Relaxed point defects in ZnIn2SnP4 (I-42m)

Each is one defect in a periodic cell, named by the atoms that it adds and removes. Nearby atoms may have rearranged, and its site needn't be the most stable one. Unless it was free, the lattice is the bulk crystal's, which may come from another functional.

Bi in place of one Zn atom (BiIn12P24Sn6Zn5, charge +3), relaxed in r2SCAN:
48
Lattice="2.8881 -8.6642 -5.7944 2.8881 8.6642 -5.7944 8.6642 -2.8881 5.7944" pbc="T T T"
Bi 5.774 0.004 -11.572
In 5.851 -2.938 -8.634
In 8.728 -0.072 -8.61
In 5.703 2.96 -8.617
P 4.264 -4.264 -7.157
P 4.279 1.5 -7.154
P 7.275 -1.505 -7.14
Sn 5.859 -5.705 -5.851
Zn 2.89 -2.851 -5.8
Zn 8.667 -2.89 -5.789
Sn 5.781 0.006 -5.781
Zn 8.645 2.871 -5.805
Sn 11.49 0.061 -5.739
Sn 5.83 5.708 -5.732
P 7.291 -4.258 -4.394
P 4.284 -1.509 -4.426
P 10.035 -1.501 -4.421
P 7.281 1.503 -4.422
P 4.262 4.254 -4.418
P 4.414 -7.138 -4.275
P 12.908 -4.407 -4.287
In 2.955 0.068 -2.968
In 11.456 2.831 -2.97
In 8.602 5.681 -2.963
In 8.675 -5.762 -2.9
In 5.782 -2.866 -2.899
In 8.633 -0.01 -2.906
In 5.777 2.865 -2.916
In 11.476 -2.812 -2.824
P 10.046 -10.051 -1.517
P 1.494 -1.506 -1.507
P 7.17 -7.137 -1.384
P 4.412 -4.381 -1.381
P 10.153 -4.392 -1.367
P 7.158 -1.386 -1.377
P 4.402 1.379 -1.369
P 10.16 1.358 -1.388
P 7.132 4.382 -1.379
Sn 8.593 2.813 -0.085
Sn 8.656 -2.879 -0.02
Zn 5.791 -0.012 -0.015
Zn 11.552 -0.005 -0.011
P 7.155 -4.393 1.334
P 10.181 -7.142 1.364
P 4.395 -1.378 1.376
P 10.168 -1.39 1.352
P 7.137 1.379 1.38
In 8.747 0.063 2.818

Bi in place of one Zn atom (BiIn12P24Sn6Zn5, charge -1), loosely relaxed in r2SCAN:
48
Lattice="2.8881 -8.6642 -5.7944 2.8881 8.6642 -5.7944 8.6642 -2.8881 5.7944" pbc="T T T"
In 5.929 -2.905 -8.594
P 7.364 -1.419 -7.162
P 4.344 1.575 -7.172
P 4.388 -4.294 -7.1
Zn 2.939 -2.846 -5.842
Zn 8.71 -2.847 -5.814
Sn 5.797 0.021 -5.808
Sn 5.877 -5.76 -5.706
P 4.303 -7.299 -4.529
P 10.12 -1.473 -4.47
P 4.261 4.266 -4.454
P 7.377 -4.188 -4.408
P 4.293 -1.464 -4.414
P 7.299 1.503 -4.423
P 12.353 -5.014 -3.571
In 5.794 -8.589 -2.96
In 2.961 -5.795 -2.998
In 8.78 -5.736 -2.952
In 11.535 2.808 -2.961
In 5.808 -2.874 -2.92
In 8.667 -0.048 -2.93
In 2.895 0.063 -2.9
In 5.754 2.877 -2.93
In 8.582 5.795 -2.94
In 11.547 -2.77 -2.81
P 10.07 -10.017 -1.543
P 1.443 -1.507 -1.482
P 7.186 -7.081 -1.446
P 4.423 -4.41 -1.431
P 7.157 -1.39 -1.38
P 10.17 1.317 -1.428
P 4.406 1.396 -1.385
P 7.095 4.413 -1.433
P 10.138 -4.312 -1.32
Sn 8.659 -8.575 -0.067
Sn 8.732 2.971 -0.119
Zn 5.788 -5.772 -0.028
Sn 2.911 -2.95 -0.046
Sn 8.607 -2.888 0.047
Zn 5.743 -0.032 -0.019
Zn 11.529 -0.018 -0.017
Bi 10.911 5.204 0.034
P 7.134 1.374 1.247
P 10.207 -7.152 1.317
P 4.336 -1.398 1.318
P 7.116 -4.396 1.411
P 10.143 -1.368 1.38
In 8.72 0.17 2.839

Bi in place of one Zn atom (BiIn12P24Sn6Zn5, charge -3), loosely relaxed in r2SCAN:
48
Lattice="2.8881 -8.6642 -5.7944 2.8881 8.6642 -5.7944 8.6642 -2.8881 5.7944" pbc="T T T"
In 5.702 -2.915 -8.799
P 7.263 -1.496 -7.275
P 4.262 1.481 -7.266
P 4.337 -4.258 -7.122
Sn 5.83 0.036 -5.891
Zn 2.939 -2.821 -5.785
Zn 8.644 -2.738 -5.831
Sn 5.881 -5.64 -5.72
Zn 8.596 2.953 -5.681
Sn 5.789 5.764 -5.702
Bi 3.285 8.048 -5.598
P 12.608 -4.704 -4.47
P 10.053 -1.409 -4.483
P 4.232 4.201 -4.458
P 7.383 -4.142 -4.362
P 4.373 -1.438 -4.433
P 7.249 1.513 -4.358
P 4.414 -7.043 -4.297
In 11.526 -2.896 -3.058
In 11.535 2.735 -3.058
In 5.821 -8.585 -2.87
In 2.843 -5.636 -2.877
In 8.735 0.025 -2.887
In 3.029 0.114 -2.931
In 5.78 2.968 -2.869
In 8.638 -5.738 -2.791
In 5.802 -2.847 -2.831
P 1.782 -1.775 -1.813
P 10.299 1.332 -1.405
P 7.051 4.588 -1.424
P 7.013 -6.975 -1.311
P 4.42 -4.372 -1.311
P 10.188 -4.309 -1.346
P 7.203 -1.334 -1.321
P 4.455 1.446 -1.286
P 10.262 -10.357 -1.08
Sn 8.173 2.466 -0.27
Sn 8.627 -8.626 -0.228
Zn 11.57 -0.089 -0.067
Sn 8.67 -2.873 0.063
Zn 5.805 0.002 0.1
P 10.189 -7.187 1.22
P 7.139 -4.34 1.449
P 4.405 -1.351 1.411
P 10.159 -1.341 1.444
P 7.028 1.18 1.755
In 5.817 -2.785 3.013
In 8.645 -0.122 3.155

Bi in place of one Zn atom (BiIn12P24Sn6Zn5, charge -2, atomic moments summing to 0.6 μB), loosely relaxed in r2SCAN:
48
Lattice="2.8881 -8.6642 -5.7944 2.8881 8.6642 -5.7944 8.6642 -2.8881 5.7944" pbc="T T T"
In 5.944 -2.911 -8.636
P 7.372 -1.427 -7.18
P 4.338 1.553 -7.186
P 4.416 -4.31 -7.1
Zn 2.941 -2.855 -5.862
Zn 8.711 -2.846 -5.819
Sn 5.809 0.021 -5.822
Sn 5.877 -5.797 -5.7
Bi 13.565 -3.259 -5.493
P 4.287 -7.323 -4.51
P 10.093 -1.467 -4.458
P 4.282 4.259 -4.483
P 7.382 -4.205 -4.419
P 4.307 -1.474 -4.44
P 7.297 1.509 -4.425
P 12.27 -5.226 -3.447
In 5.813 -8.599 -2.964
In 2.959 -5.8 -2.992
In 8.796 -5.734 -2.945
In 5.817 -2.88 -2.937
In 11.651 -2.811 -2.943
In 2.877 0.008 -2.913
In 8.673 -0.02 -2.916
In 5.749 2.881 -2.933
In 8.593 5.8 -2.937
P 10.099 -10.006 -1.559
P 7.19 -7.078 -1.444
P 4.444 -4.417 -1.437
P 1.406 -1.424 -1.42
P 7.16 -1.391 -1.388
P 4.393 1.38 -1.415
P 10.173 1.364 -1.417
P 7.099 4.411 -1.438
P 10.17 -4.284 -1.349
Sn 8.66 -8.59 -0.068
Sn 2.901 -2.928 -0.105
Sn 8.746 3.005 -0.073
Zn 5.8 -5.773 -0.024
Sn 8.62 -2.89 0.032
Zn 5.723 -0.041 -0.041
Zn 11.529 -0.016 -0.031
P 7.105 1.366 1.222
P 10.211 -7.147 1.319
P 4.341 -1.417 1.307
P 7.134 -4.396 1.416
P 10.15 -1.37 1.374
In 8.729 0.202 2.81
In 8.698 -5.809 2.867

Bi in place of one Zn atom (BiIn12P24Sn6Zn5, atomic moments summing to 0.5 μB), relaxed in r2SCAN:
48
Lattice="2.8881 -8.6642 -5.7944 2.8881 8.6642 -5.7944 8.6642 -2.8881 5.7944" pbc="T T T"
In 5.858 -2.97 -8.613
P 7.317 -1.474 -7.195
P 4.298 1.517 -7.183
P 4.328 -4.294 -7.107
Zn 2.916 -2.863 -5.796
Zn 8.712 -2.836 -5.812
Sn 5.804 0.005 -5.819
Zn 8.659 2.886 -5.798
Sn 5.846 5.665 -5.824
Sn 5.866 -5.74 -5.731
P 4.315 -7.255 -4.478
P 7.37 -4.184 -4.413
P 4.317 -1.482 -4.436
P 10.079 -1.449 -4.443
P 7.286 1.505 -4.42
P 4.275 4.245 -4.44
P 12.682 -4.653 -4.054
In 2.899 -5.794 -2.953
In 5.776 -8.647 -2.947
In 8.684 -5.744 -2.903
In 5.797 -2.885 -2.907
In 8.655 -0.009 -2.902
In 2.962 0.054 -2.937
In 5.783 2.886 -2.906
In 11.532 2.851 -2.928
In 11.466 -2.823 -2.822
P 9.98 -9.911 -1.548
P 1.612 -1.577 -1.542
P 7.108 -7.094 -1.424
P 4.439 -4.454 -1.426
P 7.161 -1.394 -1.372
P 4.413 1.405 -1.37
P 10.151 1.379 -1.373
P 7.159 4.406 -1.39
P 10.132 -4.369 -1.32
Bi 11.205 5.441 -0.1
Sn 8.606 -8.532 -0.028
Sn 8.625 -2.892 0.038
Zn 5.723 -0.065 -0.017
Zn 11.537 -0.022 -0.012
Sn 8.54 2.793 -0.029
P 4.339 -1.424 1.339
P 10.177 -7.151 1.355
P 7.133 -4.395 1.403
P 10.153 -1.382 1.387
P 7.061 1.322 1.36
In 5.735 -2.876 2.865
In 8.716 0.111 2.858

Bi in place of one Zn atom (BiIn24P48Sn12Zn11, charge +1), relaxed in r2SCAN:
96
Lattice="-8.6642 -8.6642 -5.7944 8.6642 -8.6642 -5.7944 5.7762 -5.7762 11.5889" pbc="T T T"
P 1.593 -15.726 -10.024
In -0.036 -14.353 -8.626
P 1.508 -18.825 -7.17
P -1.478 -15.838 -7.165
P -4.213 -13.101 -7.186
P 1.503 -13.02 -7.134
Zn 2.893 -20.209 -5.79
Zn -2.856 -14.461 -5.777
Zn 2.861 -14.464 -5.795
Sn -5.682 -11.628 -5.777
Sn 5.69 -11.629 -5.805
Sn 0.004 -11.522 -5.766
P 4.277 -18.779 -4.452
P 1.488 -15.83 -4.416
P 4.216 -13.095 -4.401
P -1.497 -13.039 -4.411
P -4.251 -10.053 -4.425
P 1.503 -10.025 -4.399
P -1.493 -7.273 -4.418
P 4.262 -7.264 -4.423
P 7.07 -10.251 -4.218
In 2.888 -17.314 -2.898
In 0.004 -14.426 -2.894
In 5.774 -14.445 -2.91
In -2.872 -11.545 -2.883
In 2.878 -11.54 -2.887
In 0.005 -8.644 -2.885
In -2.879 -5.768 -2.915
In 2.88 -5.77 -2.888
In 8.702 -11.625 -2.831
In -5.696 -8.696 -2.84
In 5.698 -8.618 -2.826
P 4.173 -21.489 -1.575
P 1.327 -18.65 -1.39
P -1.399 -15.912 -1.377
P 4.399 -15.942 -1.388
P 7.137 -12.961 -1.365
P -4.393 -12.92 -1.377
P 1.389 -12.934 -1.371
P -1.376 -10.148 -1.372
P 1.392 -7.152 -1.366
P -4.362 -7.135 -1.369
P -1.391 -4.389 -1.369
P 4.355 -10.158 -1.342
Sn 2.797 -20.117 0.022
Zn -0.034 -17.291 0.007
Zn 5.778 -17.313 0.001
Sn 8.641 -14.455 -0.006
Sn -2.886 -14.409 -0.007
Sn 2.913 -14.432 -0.017
Zn 0.006 -11.537 0.001
Zn 5.772 -11.545 0.006
Sn 2.869 -8.654 0.033
Sn 8.667 -8.678 0.019
Sn -2.863 -8.628 -0.006
Zn 0.009 -5.771 0.001
P 1.421 -15.939 1.347
P 10.128 -12.926 1.343
P 4.383 -18.692 1.368
P 7.162 -15.95 1.387
P -1.385 -12.921 1.378
P 4.399 -12.94 1.377
P 1.374 -10.157 1.398
P 7.155 -10.163 1.381
P 4.393 -7.156 1.385
P -1.368 -7.147 1.38
P 1.403 -4.389 1.372
In 11.47 -14.46 2.831
In 0.086 -14.39 2.828
In -2.855 -11.459 2.831
In 2.897 -17.305 2.908
In 8.657 -17.325 2.904
In 5.778 -14.444 2.893
In 2.907 -11.537 2.885
In 8.658 -11.544 2.895
In 5.782 -8.654 2.9
In 0.01 -8.64 2.906
In 2.899 -5.774 2.906
P -1.28 -16.03 4.215
P 4.281 -15.815 4.427
P 10.042 -15.821 4.428
P 7.281 -13.06 4.399
P 1.519 -13.032 4.42
P -1.495 -10.028 4.424
P 4.286 -10.044 4.413
P 1.511 -7.265 4.422
Bi -2.891 -14.433 5.784
Zn 2.9 -14.431 5.794
Zn 8.65 -14.429 5.797
Sn 5.779 -11.568 5.771
Sn 0.09 -11.454 5.774
Zn 2.927 -8.628 5.78
P 7.279 -10.078 7.143
P 1.556 -9.979 7.181
P 4.294 -7.245 7.174
In 5.743 -8.732 8.626

Bi in place of one Zn atom (BiIn24P48Sn12Zn11, charge +2, atomic moments summing to 0.5 μB), relaxed in r2SCAN:
96
Lattice="-8.6642 -8.6642 -5.7944 8.6642 -8.6642 -5.7944 5.7762 -5.7762 11.5889" pbc="T T T"
P 1.572 -15.759 -10.043
In -0.052 -14.357 -8.617
P 1.507 -18.828 -7.158
P -1.488 -15.834 -7.157
P -4.239 -13.081 -7.191
P 1.512 -13.03 -7.146
Zn 2.877 -14.454 -5.793
Zn -2.87 -14.445 -5.781
Sn 5.698 -11.63 -5.841
Sn 0.005 -11.531 -5.775
Sn -5.689 -11.628 -5.747
P 4.275 -18.797 -4.443
P 1.499 -15.826 -4.416
P 4.243 -13.077 -4.402
P -1.494 -13.043 -4.419
P -4.245 -10.054 -4.423
P 1.505 -10.036 -4.407
P -1.488 -7.28 -4.427
P 4.259 -7.271 -4.425
P 7.103 -10.222 -4.246
In 2.895 -17.314 -2.901
In 0.005 -14.43 -2.9
In 5.78 -14.45 -2.905
In -2.861 -11.554 -2.885
In 2.873 -11.544 -2.891
In 0.005 -8.654 -2.894
In -2.873 -5.791 -2.919
In 2.87 -5.776 -2.889
In 8.723 -11.63 -2.826
In -5.69 -8.722 -2.829
In 5.695 -8.604 -2.822
P 4.214 -21.535 -1.554
P 1.354 -18.677 -1.396
P -1.39 -15.927 -1.389
P 4.398 -15.943 -1.387
P 7.143 -12.952 -1.368
P -4.388 -12.928 -1.386
P 1.388 -12.94 -1.377
P -1.374 -10.155 -1.377
P 4.366 -10.169 -1.355
P 1.391 -7.164 -1.372
P -4.367 -7.141 -1.37
P -1.383 -4.403 -1.377
Sn 2.809 -20.128 0.044
Zn -0.021 -17.304 -0.005
Zn 5.777 -17.312 -0.002
Sn 8.649 -14.452 -0.004
Sn -2.881 -14.422 -0.026
Sn 2.909 -14.431 -0.018
Zn -5.763 -11.557 0.002
Zn 0.015 -11.538 -0.01
Zn 5.775 -11.545 0.006
Sn 2.876 -8.659 0.023
Sn 8.669 -8.671 0.025
Sn -2.863 -8.644 -0.008
Zn 0.009 -5.789 -0.002
P 1.413 -15.946 1.349
P 4.39 -18.694 1.374
P 7.159 -15.944 1.379
P -1.381 -12.931 1.358
P 4.399 -12.941 1.373
P 10.141 -12.926 1.353
P 1.38 -10.163 1.387
P 7.157 -10.161 1.377
P -1.375 -7.154 1.379
P 4.396 -7.159 1.374
P 1.396 -4.405 1.373
In 11.475 -14.491 2.819
In 0.088 -14.376 2.817
In -2.826 -11.466 2.82
In 2.897 -17.302 2.907
In 8.647 -17.324 2.89
In 5.777 -14.44 2.892
In 2.912 -11.537 2.877
In 8.651 -11.549 2.893
In 5.777 -8.658 2.895
In 0.019 -8.64 2.893
In 2.906 -5.787 2.905
P -1.317 -15.999 4.239
P 4.286 -15.82 4.42
P 10.035 -15.822 4.42
P 7.281 -13.058 4.402
P 1.528 -13.043 4.412
P -1.494 -10.024 4.416
P 4.283 -10.048 4.411
P 1.509 -7.268 4.423
Sn 0.089 -11.464 5.741
Bi -2.883 -14.436 5.79
Zn 2.908 -14.439 5.789
Zn 8.644 -14.434 5.794
Sn 5.777 -11.565 5.77
Zn 2.909 -8.65 5.775
P 7.286 -10.071 7.144
P 1.54 -10.01 7.185
P 4.291 -7.259 7.152
In 5.724 -8.739 8.612

Bi in place of one Zn atom (BiIn12P24Sn6Zn5, charge +3), relaxed in HSE06:
48
Lattice="2.8881 -8.6642 -5.7944 2.8881 8.6642 -5.7944 8.6642 -2.8881 5.7944" pbc="T T T"
Bi 5.776 0.005 -11.576
In 5.854 -2.936 -8.635
In 8.725 -0.078 -8.611
In 5.697 2.954 -8.619
P 4.271 -4.269 -7.168
P 4.288 1.486 -7.156
P 7.26 -1.491 -7.142
Sn 5.851 -5.708 -5.863
Zn 8.658 -2.894 -5.787
Sn 5.776 0.005 -5.775
Zn 8.644 2.87 -5.809
Sn 11.488 0.058 -5.727
Sn 5.833 5.71 -5.723
P 7.269 -4.275 -4.389
P 4.289 -1.498 -4.413
P 10.039 -1.495 -4.413
P 7.271 1.491 -4.418
P 4.274 4.264 -4.411
P 4.406 -7.147 -4.288
P 12.918 -4.4 -4.3
In 2.956 0.075 -2.967
In 11.455 2.835 -2.968
In 8.605 5.679 -2.962
In 8.672 -5.761 -2.903
In 5.781 -2.865 -2.898
In 8.633 -0.008 -2.905
In 5.782 2.865 -2.916
In 11.479 -2.81 -2.826
P 10.048 -10.05 -1.504
P 1.497 -1.504 -1.496
P 7.182 -7.154 -1.393
P 4.396 -4.369 -1.393
P 10.144 -4.384 -1.38
P 7.172 -1.4 -1.384
P 4.397 1.391 -1.375
P 10.152 1.37 -1.394
P 7.143 4.373 -1.384
Sn 8.597 2.816 -0.089
Zn 11.553 -5.735 -0.005
Sn 8.659 -2.882 -0.023
Zn 5.801 -0.009 -0.016
Zn 11.552 -0.004 -0.01
P 7.164 -4.382 1.336
P 10.169 -7.149 1.372
P 4.394 -1.383 1.383
P 10.158 -1.403 1.354
P 7.156 1.394 1.392
In 8.752 0.059 2.819

Bi in place of one Zn atom (BiIn12P24Sn6Zn5, charge +2, atomic moments summing to 0.5 μB), relaxed in HSE06:
48
Lattice="2.8881 -8.6642 -5.7944 2.8881 8.6642 -5.7944 8.6642 -2.8881 5.7944" pbc="T T T"
In 5.834 -2.945 -8.635
In 8.727 -0.056 -8.623
In 5.719 2.949 -8.622
P 4.28 -4.288 -7.156
P 7.267 -1.489 -7.161
P 4.288 1.484 -7.162
Sn 5.854 -5.713 -5.828
Zn 2.894 -2.858 -5.796
Zn 8.671 -2.88 -5.793
Sn 5.785 0.004 -5.787
Sn 11.492 0.067 -5.752
Zn 8.649 2.874 -5.799
Sn 5.829 5.705 -5.752
P 7.292 -4.255 -4.396
P 4.304 -1.495 -4.422
P 10.05 -1.484 -4.415
P 7.27 1.49 -4.413
P 4.274 4.265 -4.415
P 4.441 -7.114 -4.253
P 12.878 -4.442 -4.259
In 2.957 0.058 -2.965
In 11.483 2.83 -2.964
In 8.601 5.714 -2.963
In 8.669 -5.759 -2.9
In 5.784 -2.874 -2.899
In 8.641 -0.007 -2.901
In 5.779 2.872 -2.912
In 11.479 -2.831 -2.831
P 9.998 -9.998 -1.54
P 1.55 -1.553 -1.539
P 7.171 -7.14 -1.386
P 4.409 -4.381 -1.385
P 10.137 -4.382 -1.364
P 7.172 -1.401 -1.382
P 4.392 1.397 -1.377
P 10.146 1.38 -1.388
P 7.15 4.379 -1.39
Sn 8.59 2.824 -0.064
Sn 8.65 -2.887 -0.007
Zn 5.783 -0.018 -0.017
Zn 11.546 -0.009 -0.009
P 10.171 -7.167 1.368
P 7.161 -4.383 1.36
P 4.37 -1.389 1.364
P 10.151 -1.402 1.367
P 7.136 1.389 1.38
In 8.725 0.066 2.826
Bi 8.662 -2.888 5.791

Bi in place of one Zn atom (BiIn12P24Sn6Zn5, charge +1), relaxed in HSE06:
48
Lattice="2.8881 -8.6642 -5.7944 2.8881 8.6642 -5.7944 8.6642 -2.8881 5.7944" pbc="T T T"
In 5.808 -2.959 -8.643
In 8.722 -0.042 -8.639
In 5.733 2.933 -8.633
P 4.283 -4.314 -7.154
P 7.267 -1.498 -7.184
P 4.279 1.472 -7.174
Sn 5.845 -5.731 -5.804
Zn 2.891 -2.882 -5.801
Zn 8.674 -2.878 -5.804
Sn 5.787 -0.009 -5.806
Sn 11.487 0.065 -5.782
Zn 8.644 2.87 -5.791
Sn 5.815 5.695 -5.787
P 7.303 -4.249 -4.407
P 4.31 -1.505 -4.439
P 10.053 -1.485 -4.422
P 7.26 1.477 -4.413
P 4.267 4.257 -4.426
P 4.452 -7.109 -4.241
P 12.842 -4.481 -4.235
In 2.95 0.029 -2.972
In 11.505 2.818 -2.964
In 8.589 5.748 -2.971
In 8.658 -5.771 -2.903
In 5.776 -2.894 -2.904
In 8.641 -0.018 -2.902
In 5.769 2.872 -2.915
In 11.471 -2.863 -2.841
P 9.95 -9.956 -1.578
P 1.583 -1.596 -1.576
P 7.15 -7.131 -1.381
P 4.413 -4.404 -1.381
P 10.121 -4.392 -1.355
P 7.164 -1.414 -1.386
P 4.378 1.393 -1.388
P 10.135 1.38 -1.39
P 7.151 4.38 -1.404
Sn 8.578 2.827 -0.051
Sn 8.632 -2.903 0.003
Zn 5.757 -0.033 -0.028
Zn 11.532 -0.023 -0.014
Bi 11.533 5.764 -0.03
P 4.337 -1.4 1.338
P 10.164 -7.196 1.358
P 7.148 -4.391 1.381
P 10.136 -1.412 1.371
P 7.11 1.379 1.355
In 8.691 0.068 2.82

Bi in place of one Zn atom (BiIn12P24Sn6Zn5, atomic moments summing to 0.5 μB), relaxed in HSE06:
48
Lattice="2.8881 -8.6642 -5.7944 2.8881 8.6642 -5.7944 8.6642 -2.8881 5.7944" pbc="T T T"
In 5.863 -2.965 -8.612
P 7.302 -1.447 -7.194
P 4.316 1.499 -7.194
P 4.331 -4.304 -7.123
Zn 2.913 -2.863 -5.799
Zn 8.699 -2.845 -5.819
Sn 5.801 0.011 -5.802
Sn 5.848 5.673 -5.812
Sn 5.854 -5.742 -5.739
P 4.324 -7.246 -4.475
P 7.351 -4.212 -4.411
P 4.32 -1.474 -4.425
P 10.072 -1.447 -4.441
P 7.284 1.493 -4.407
P 4.277 4.255 -4.442
P 12.706 -4.633 -4.064
In 5.776 -8.641 -2.951
In 2.91 -5.794 -2.953
In 8.678 -5.752 -2.899
In 5.796 -2.889 -2.912
In 8.661 -0.009 -2.897
In 2.961 0.053 -2.931
In 5.779 2.888 -2.913
In 11.53 2.855 -2.931
In 8.627 5.783 -2.926
In 11.464 -2.821 -2.825
P 9.97 -9.909 -1.543
P 1.615 -1.587 -1.542
P 7.121 -7.117 -1.421
P 4.426 -4.436 -1.427
P 7.173 -1.41 -1.382
P 4.404 1.422 -1.373
P 10.14 1.399 -1.375
P 7.168 4.386 -1.397
P 10.121 -4.357 -1.331
Bi 11.207 5.443 -0.132
Sn 8.608 -8.537 -0.009
Zn 5.77 -5.779 -0.007
Sn 8.628 -2.89 0.038
Zn 5.729 -0.062 -0.02
Zn 11.537 -0.028 -0.02
Sn 8.547 2.802 -0.02
P 10.174 -7.16 1.368
P 7.142 -4.383 1.402
P 4.34 -1.429 1.351
P 10.147 -1.396 1.394
P 7.071 1.334 1.368
In 8.71 0.099 2.857

Bi in place of one Zn atom (BiIn12P24Sn6Zn5, charge -1), relaxed in HSE06:
48
Lattice="2.8881 -8.6642 -5.7944 2.8881 8.6642 -5.7944 8.6642 -2.8881 5.7944" pbc="T T T"
In 5.922 -2.896 -8.597
P 7.355 -1.406 -7.167
P 4.363 1.562 -7.177
P 4.394 -4.307 -7.118
Zn 2.938 -2.851 -5.847
Zn 8.705 -2.851 -5.808
Sn 5.795 0.016 -5.803
Sn 5.863 -5.76 -5.704
P 4.315 -7.289 -4.524
P 10.128 -1.468 -4.456
P 4.267 4.282 -4.45
P 7.36 -4.211 -4.397
P 4.298 -1.459 -4.409
P 7.285 1.494 -4.418
P 12.366 -4.997 -3.602
In 5.793 -8.577 -2.955
In 2.972 -5.798 -2.996
In 11.536 2.812 -2.964
In 8.779 -5.748 -2.949
In 5.803 -2.877 -2.917
In 8.666 -0.045 -2.93
In 2.894 0.061 -2.902
In 5.749 2.878 -2.932
In 8.585 5.793 -2.938
In 11.554 -2.776 -2.809
P 10.076 -10.025 -1.541
P 1.441 -1.504 -1.485
P 7.204 -7.102 -1.436
P 4.401 -4.389 -1.426
P 7.169 -1.401 -1.386
P 10.16 1.333 -1.434
P 4.388 1.411 -1.384
P 7.103 4.4 -1.439
P 10.131 -4.305 -1.333
Sn 8.672 -8.589 -0.054
Sn 8.734 2.976 -0.13
Zn 5.786 -5.77 -0.031
Sn 2.906 -2.93 -0.035
Sn 8.611 -2.89 0.042
Zn 5.749 -0.024 -0.017
Zn 11.532 -0.018 -0.02
Bi 10.9 5.189 0.009
P 10.207 -7.169 1.328
P 4.327 -1.396 1.332
P 7.151 1.391 1.251
P 7.127 -4.385 1.413
P 10.13 -1.38 1.385
In 8.711 0.161 2.838

Bi in place of one Zn atom (BiIn12P24Sn6Zn5, charge -3), relaxed in HSE06:
48
Lattice="2.8881 -8.6642 -5.7944 2.8881 8.6642 -5.7944 8.6642 -2.8881 5.7944" pbc="T T T"
In 5.698 -2.891 -8.816
P 7.233 -1.48 -7.267
P 4.285 1.447 -7.267
P 4.35 -4.267 -7.144
Sn 5.828 0.033 -5.863
Zn 2.942 -2.83 -5.794
Zn 8.649 -2.737 -5.835
Sn 5.878 -5.639 -5.727
Zn 8.61 2.943 -5.689
Sn 5.793 5.76 -5.708
Bi 3.275 8.056 -5.566
P 12.595 -4.717 -4.497
P 10.061 -1.407 -4.46
P 4.239 4.227 -4.457
P 7.381 -4.168 -4.359
P 4.376 -1.438 -4.416
P 4.417 -7.039 -4.303
P 7.243 1.503 -4.348
In 11.536 -2.92 -3.061
In 5.804 -8.606 -2.881
In 2.854 -5.652 -2.872
In 8.747 0.043 -2.871
In 3.019 0.115 -2.929
In 5.787 2.987 -2.873
In 8.641 -5.756 -2.786
In 5.813 -2.859 -2.834
P 1.77 -1.757 -1.785
P 10.177 -4.305 -1.353
P 10.313 1.353 -1.403
P 7.066 4.602 -1.446
P 7.028 -7.021 -1.315
P 4.421 -4.368 -1.321
P 7.219 -1.347 -1.335
P 4.447 1.47 -1.306
P 10.228 -10.325 -1.069
Sn 8.146 2.453 -0.297
Sn 8.624 -8.625 -0.186
Zn 11.583 -0.088 -0.069
Sn 8.671 -2.873 0.059
Zn 5.806 0.01 0.086
P 10.191 -7.199 1.238
P 4.389 -1.355 1.397
P 10.14 -1.348 1.448
P 7.149 -4.323 1.457
P 7.035 1.181 1.757
In 8.659 -5.916 2.742
In 5.813 -2.756 3.002
In 8.632 -0.121 3.162

Bi in place of one Zn atom (BiIn12P24Sn6Zn5, charge -2, atomic moments summing to 0.6 μB), relaxed in HSE06:
48
Lattice="2.8881 -8.6642 -5.7944 2.8881 8.6642 -5.7944 8.6642 -2.8881 5.7944" pbc="T T T"
In 5.935 -2.911 -8.634
P 7.361 -1.416 -7.186
P 4.357 1.547 -7.194
P 4.42 -4.329 -7.115
Zn 2.938 -2.858 -5.87
Zn 8.708 -2.851 -5.814
Sn 5.809 0.02 -5.824
Sn 5.867 -5.805 -5.707
Bi 13.532 -3.272 -5.483
P 4.3 -7.324 -4.516
P 4.29 4.279 -4.483
P 7.365 -4.233 -4.413
P 4.316 -1.465 -4.442
P 10.101 -1.459 -4.445
P 7.285 1.504 -4.423
P 12.272 -5.212 -3.457
In 5.812 -8.592 -2.963
In 2.969 -5.804 -3.002
In 8.788 -5.751 -2.938
In 5.813 -2.882 -2.939
In 11.651 -2.808 -2.936
In 2.879 -0.002 -2.915
In 8.672 -0.009 -2.917
In 5.747 2.889 -2.935
P 10.106 -10.016 -1.545
P 7.201 -7.104 -1.433
P 4.422 -4.398 -1.441
P 10.155 -4.277 -1.362
P 1.411 -1.41 -1.414
P 7.17 -1.396 -1.396
P 4.383 1.39 -1.42
P 10.17 1.388 -1.426
P 7.116 4.399 -1.441
Sn 8.67 -8.608 -0.062
Sn 2.896 -2.909 -0.107
Sn 8.755 3.008 -0.076
Zn 5.799 -5.764 -0.027
Sn 8.62 -2.889 0.027
Zn 5.728 -0.033 -0.033
Zn 11.529 -0.015 -0.034
P 7.125 1.382 1.229
P 10.202 -7.164 1.325
P 4.332 -1.421 1.319
P 7.148 -4.384 1.421
P 10.14 -1.385 1.376
In 8.717 0.182 2.812
In 8.715 -5.794 2.87
In 5.715 -2.862 2.864
